Relaxed structures from a DFT study of CHCOH adsorbed on Co(0001)

They can include metastable forms and reference structures, such as a clean host or a free molecule. Learned potentials proposed many of the starting structures, and made any amorphous part.

A slab (C2Co64H2O, net moment 103 μB), relaxed in rev-vdW-DF2 with the first 32 atoms held:
69
Lattice="9.913 0 0 -4.9565 8.5849 0 0 0 22.5" pbc="T T F"
Co 0 1.431 6
Co 2.478 1.431 6
Co 4.957 1.431 6
Co 7.435 1.431 6
Co -1.239 3.577 6
Co 1.239 3.577 6
Co 3.717 3.577 6
Co 6.196 3.577 6
Co -2.478 5.723 6
Co 0 5.723 6
Co 2.478 5.723 6
Co 4.957 5.723 6
Co -3.717 7.87 6
Co -1.239 7.87 6
Co 1.239 7.87 6
Co 3.717 7.87 6
Co 1.239 0.715 8.001
Co 3.717 0.715 8.001
Co 6.196 0.715 8.001
Co 8.674 0.715 8.001
Co 0 2.862 8.001
Co 2.478 2.862 8.001
Co 4.957 2.862 8.001
Co 7.435 2.862 8.001
Co -1.239 5.008 8.001
Co 1.239 5.008 8.001
Co 3.717 5.008 8.001
Co 6.196 5.008 8.001
Co -2.478 7.154 8.001
Co 0 7.154 8.001
Co 2.478 7.154 8.001
Co 4.957 7.154 8.001
Co 2.487 1.425 10.032
Co 4.97 1.43 10.039
Co 1.235 3.568 10.043
Co 3.714 3.572 10.041
Co 6.191 3.573 10.026
Co -2.476 5.721 10.034
Co 0.005 5.724 10.032
Co 2.478 5.715 10.04
Co 4.959 5.718 10.035
Co -3.713 7.862 10.033
Co -1.23 7.868 10.036
Co 1.251 7.874 10.039
Co 3.718 7.859 10.026
Co 0.003 1.425 10.056
Co 7.447 1.432 10.054
Co -1.237 3.572 10.055
Co 8.724 0.637 12.043
Co 1.27 0.698 11.976
Co 3.744 0.717 11.973
Co 6.228 0.73 12.021
Co -0.031 2.839 12.041
Co 2.466 2.85 11.976
Co 4.938 2.869 11.97
Co 7.398 2.943 12.042
Co -1.234 5.037 11.975
Co 1.226 4.996 11.975
Co 3.717 5.003 11.98
Co 6.197 5.016 11.97
Co 2.479 7.129 11.97
Co 4.969 7.145 11.971
Co -2.464 7.158 11.972
Co 0.02 7.17 11.972
C 8.623 2.118 13.414
C 7.402 1.408 13.471
H -0.803 2.406 14.358
H 6.049 0.624 14.589
O 6.89 1.11 14.705
